Relaxed surfaces of BaZrSe3 (Pnma)

Miller indices refer to the conventional cell with roughly a = 9.1 Å, b = 4.0 Å, c = 15.1 Å. A slab's termination, or an adsorbate's site, needn't be the most stable one. Unless it was free, the lattice is the bulk crystal's, which may come from another functional.

A (101) slab (8 Ba, 24 Se and 8 Zr atoms), relaxed in r2SCAN+rVV10:
40
Lattice="4.0196 0 0 0 17.4194 0 0 0 31.269" pbc="T T F"
Se 3.015 1.54 7.838
Ba 1.005 3.733 8.962
Se 1.005 7.046 8.959
Se 1.005 15.667 9.031
Zr 3.015 17.404 9.773
Ba 3.015 13.394 10.179
Se 3.015 10.02 10.601
Zr 3.015 7.184 10.694
Se 1.005 1.329 11.064
Se 3.015 4.649 11.278
Se 3.015 15.915 12.325
Zr 1.005 10.144 12.493
Se 1.005 12.766 12.477
Se 1.005 7.477 12.62
Zr 1.005 17.365 13.449
Ba 1.005 4.237 13.804
Se 3.015 1.587 14.244
Se 3.015 10.168 14.31
Ba 3.015 13.571 14.908
Se 3.015 6.055 15.619
Se 1.005 16.009 15.65
Ba 1.005 8.493 16.361
Se 1.005 3.058 17.025
Se 1.005 11.896 16.959
Ba 3.015 0.407 17.465
Zr 3.015 4.698 17.82
Se 3.015 14.587 18.649
Se 3.015 9.298 18.792
Zr 3.015 11.92 18.776
Se 1.005 6.148 18.944
Se 1.005 17.414 19.991
Se 3.015 3.315 20.205
Zr 1.005 14.88 20.575
Se 1.005 12.044 20.668
Ba 1.005 8.67 21.09
Zr 1.005 4.659 21.496
Se 3.015 6.397 22.238
Ba 3.015 0.911 22.307
Se 3.015 15.018 22.31
Se 1.005 3.104 23.431

A (110) slab (12 Ba, 36 Se and 12 Zr atoms), relaxed in r2SCAN+rVV10:
60
Lattice="9.8516 0 0 0 14.9177 0 0 0 27.0947" pbc="T T F"
Se 4.14 10.264 7.54
Se 4.652 14.894 8.341
Ba 1.052 10.337 8.634
Se 1.045 13.791 8.631
Se 5.918 5.994 8.664
Zr 4.617 8.188 8.845
Ba 6.338 2.65 8.945
Zr 2.657 0.689 9.703
Se 2.356 7.517 9.686
Se 8.143 11.671 9.681
Se 3.411 3.162 9.807
Se 8.886 7.696 10.222
Ba 5.023 12.246 10.188
Zr 9.048 13.899 10.517
Se 0.163 1.558 10.762
Ba 1.032 4.903 10.994
Se 5.514 9.05 11.046
Zr 6.854 6.592 11.177
Se 6.77 0.033 11.337
Se 7.68 4.176 11.552
Se 2.25 10.785 11.584
Se 3.196 14.739 12.079
Zr 3.081 8.414 12.242
Se 4.267 5.891 12.448
Ba 8.97 10.051 12.427
Ba 5.024 2.645 12.786
Se 9.718 13.279 12.92
Zr 1.006 0.933 13.225
Se 0.939 7.401 13.333
Se 6.253 11.688 13.376
Se 1.958 3.229 13.718
Se 7.273 7.517 13.762
Zr 7.206 13.985 13.87
Se 8.345 1.638 14.175
Ba 3.188 12.273 14.308
Se 3.944 9.027 14.646
Ba 9.093 4.867 14.668
Zr 5.13 6.504 14.852
Se 5.016 0.179 15.015
Se 5.962 4.133 15.511
Se 0.531 10.742 15.543
Se 1.441 14.885 15.758
Zr 1.358 8.326 15.917
Se 2.698 5.868 16.049
Ba 7.18 10.015 16.1
Se 8.049 13.36 16.332
Zr 9.015 1.019 16.577
Ba 3.188 2.672 16.906
Se 9.177 7.222 16.873
Se 4.8 11.755 17.288
Se 0.068 3.247 17.414
Se 5.856 7.4 17.409
Zr 5.554 14.228 17.391
Ba 1.873 12.267 18.149
Zr 3.594 6.729 18.25
Se 2.294 8.924 18.43
Se 7.167 1.127 18.464
Ba 7.16 4.58 18.461
Se 3.56 0.024 18.754
Se 4.071 4.654 19.555

A (111) slab (12 Ba, 36 Se and 12 Zr atoms), relaxed in r2SCAN+rVV10:
60
Lattice="9.8516 0 0 1.6401 15.3625 0 0 0 25.9289" pbc="T T F"
Se 0.739 0.279 7.807
Se 4.58 0.764 7.941
Se 10.271 8.64 7.934
Ba 2.308 6.168 8.051
Se 6.663 9.394 8.341
Se 9.796 12.872 8.34
Se 9.224 5.062 8.532
Zr 8.343 7.461 9.036
Ba 6.734 13.123 9.103
Ba 6.681 3.105 9.223
Zr 2.558 1.262 9.349
Zr 10.642 14.774 9.714
Se 3.389 3.684 9.886
Se 5.835 6.365 9.864
Se 4.053 11.356 9.998
Zr 4.947 9.009 10.268
Ba 10.751 10.63 10.443
Se 6.728 0.138 10.824
Se 9.938 1.831 10.794
Se 2.658 7.804 10.856
Se 4.787 15.179 11.461
Se 8.913 7.724 11.552
Ba 0.939 4.834 11.663
Se 7.913 11.796 11.919
Se 1.534 13.548 11.887
Se 7.649 4.051 12.28
Zr 6.704 6.391 12.374
Se 5.648 8.996 12.757
Zr 0.972 0.583 12.89
Ba 5.002 2.22 12.901
Ba 4.849 12.265 13.028
Zr 8.88 13.903 13.038
Se 4.203 5.49 13.172
Zr 3.148 8.095 13.555
Se 2.203 10.435 13.649
Se 8.318 0.938 14.042
Se 1.938 2.689 14.01
Ba 8.912 9.652 14.265
Se 0.939 6.762 14.377
Se 6.704 14.669 14.468
Se 7.194 6.682 15.073
Se 9.765 12.655 15.135
Se 3.123 14.347 15.105
Ba 8.952 3.855 15.486
Zr 4.905 5.477 15.661
Se 5.799 3.13 15.931
Se 6.463 10.802 16.042
Se 4.017 8.12 16.065
Zr 10.701 15.075 16.215
Zr 7.293 13.224 16.58
Ba 3.171 11.381 16.706
Ba 3.117 1.363 16.826
Zr 1.509 7.025 16.893
Se 10.48 9.424 17.397
Se 9.907 1.614 17.589
Se 3.188 5.092 17.588
Ba 7.544 8.317 17.878
Se 9.433 5.846 17.995
Se 5.271 13.721 17.988
Se 9.113 14.207 18.122

A (100) slab (8 Ba, 24 Se and 8 Zr atoms), relaxed in r2SCAN+rVV10:
40
Lattice="4.0196 0 0 0 14.9177 0 0 0 34.3105" pbc="T T F"
Se 3.015 9.319 7.885
Ba 3.015 12.339 9.221
Se 1.005 14.815 9.407
Zr 1.005 8.552 9.492
Se 3.015 3.293 9.974
Se 3.015 7.18 10.707
Zr 3.015 1.032 10.928
Se 1.005 10.583 10.964
Ba 1.005 4.786 11.99
Se 3.015 13.335 12.358
Se 1.005 1.55 12.718
Ba 3.015 10.01 13.454
Zr 1.005 14.057 14.031
Se 1.005 7.465 14.096
Se 3.015 4.206 14.576
Se 1.005 11.765 15.256
Se 3.015 0.1 15.58
Zr 3.015 6.503 15.669
Ba 1.005 2.554 16.563
Se 3.015 9.034 16.903
Se 1.005 5.883 17.407
Ba 3.015 12.364 17.748
Zr 1.005 8.414 18.642
Se 1.005 14.818 18.73
Se 3.015 3.153 19.054
Se 1.005 10.712 19.735
Se 3.015 7.452 20.215
Zr 3.015 0.861 20.28
Ba 1.005 4.907 20.856
Se 3.015 13.367 21.593
Se 1.005 1.583 21.952
Ba 3.015 10.132 22.32
Se 3.015 4.334 23.346
Zr 1.005 13.885 23.383
Se 1.005 7.737 23.603
Se 1.005 11.625 24.336
Zr 3.015 6.365 24.819
Se 3.015 0.103 24.903
Ba 1.005 2.578 25.089
Se 1.005 5.598 26.425

A (001) slab (4 Ba, 12 Se and 4 Zr atoms), relaxed in r2SCAN+rVV10:
20
Lattice="4.0196 0 0 0 8.9943 0 0 0 29.682" pbc="T T F"
Se 1.005 7.294 7.871
Ba 3.015 0.529 8.796
Se 3.015 4.173 9.404
Zr 1.005 5.954 9.998
Se 1.005 1.496 11.098
Se 3.015 7.4 11.154
Zr 3.015 3.096 12.019
Se 1.005 4.78 12.636
Ba 1.005 8.342 13.688
Se 3.015 1.902 14.297
Se 3.015 6.399 15.385
Ba 1.005 3.844 15.994
Se 1.005 0.283 17.046
Zr 3.015 7.593 17.663
Se 3.015 2.903 18.528
Se 1.005 5.993 18.584
Zr 1.005 1.457 19.684
Se 3.015 8.67 20.278
Ba 3.015 5.027 20.886
Se 1.005 2.797 21.811

A (101) slab (12 Ba, 36 Se and 12 Zr atoms), relaxed in r2SCAN+rVV10 with the first 24 atoms held:
60
Lattice="4.0196 0 0 0 17.4194 0 0 0 38.9716" pbc="T T F"
Ba 3.015 13.574 14.823
Se 3.015 6.053 15.603
Se 1.005 16.011 15.666
Ba 1.005 8.49 16.446
Se 1.005 11.866 16.878
Se 1.005 3.032 16.953
Ba 3.015 0.418 17.504
Zr 3.015 4.655 17.769
Se 3.015 14.593 18.434
Zr 3.015 11.831 18.694
Se 1.005 6.153 18.881
Se 3.015 9.262 18.919
Se 1.005 0.026 20.053
Se 3.015 3.135 20.091
Zr 1.005 14.877 20.278
Se 1.005 12.115 20.538
Zr 1.005 4.633 21.202
Ba 1.005 8.87 21.468
Se 3.015 6.256 22.019
Se 3.015 14.841 22.094
Ba 3.015 0.798 22.525
Se 3.015 10.697 23.305
Se 1.005 3.235 23.369
Ba 1.005 13.134 24.149
Se 3.015 1.498 7.82
Ba 1.005 3.697 8.933
Se 1.005 7.011 8.919
Se 1.005 15.641 9.023
Zr 3.015 17.377 9.766
Ba 3.015 13.362 10.145
Se 3.015 9.982 10.592
Zr 3.015 7.154 10.654
Se 1.005 1.302 11.053
Se 3.015 4.617 11.243
Se 3.015 15.895 12.32
Se 1.005 12.721 12.437
Zr 1.005 10.092 12.49
Se 1.005 7.432 12.585
Zr 1.005 17.349 13.455
Ba 1.005 4.226 13.762
Se 3.015 1.573 14.233
Se 3.015 10.115 14.302
Se 1.005 7.715 24.739
Se 1.005 16.593 24.669
Ba 3.015 5.062 25.21
Zr 3.015 9.358 25.516
Se 3.015 1.857 26.387
Se 3.015 13.986 26.535
Zr 3.015 16.616 26.482
Se 1.005 10.813 26.652
Se 1.005 4.671 27.729
Se 3.015 7.986 27.918
Zr 1.005 2.134 28.317
Se 1.005 16.726 28.379
Ba 1.005 13.345 28.826
Zr 1.005 9.33 29.206
Se 3.015 11.067 29.949
Ba 3.015 5.591 30.039
Se 3.015 2.277 30.052
Se 1.005 7.79 31.152
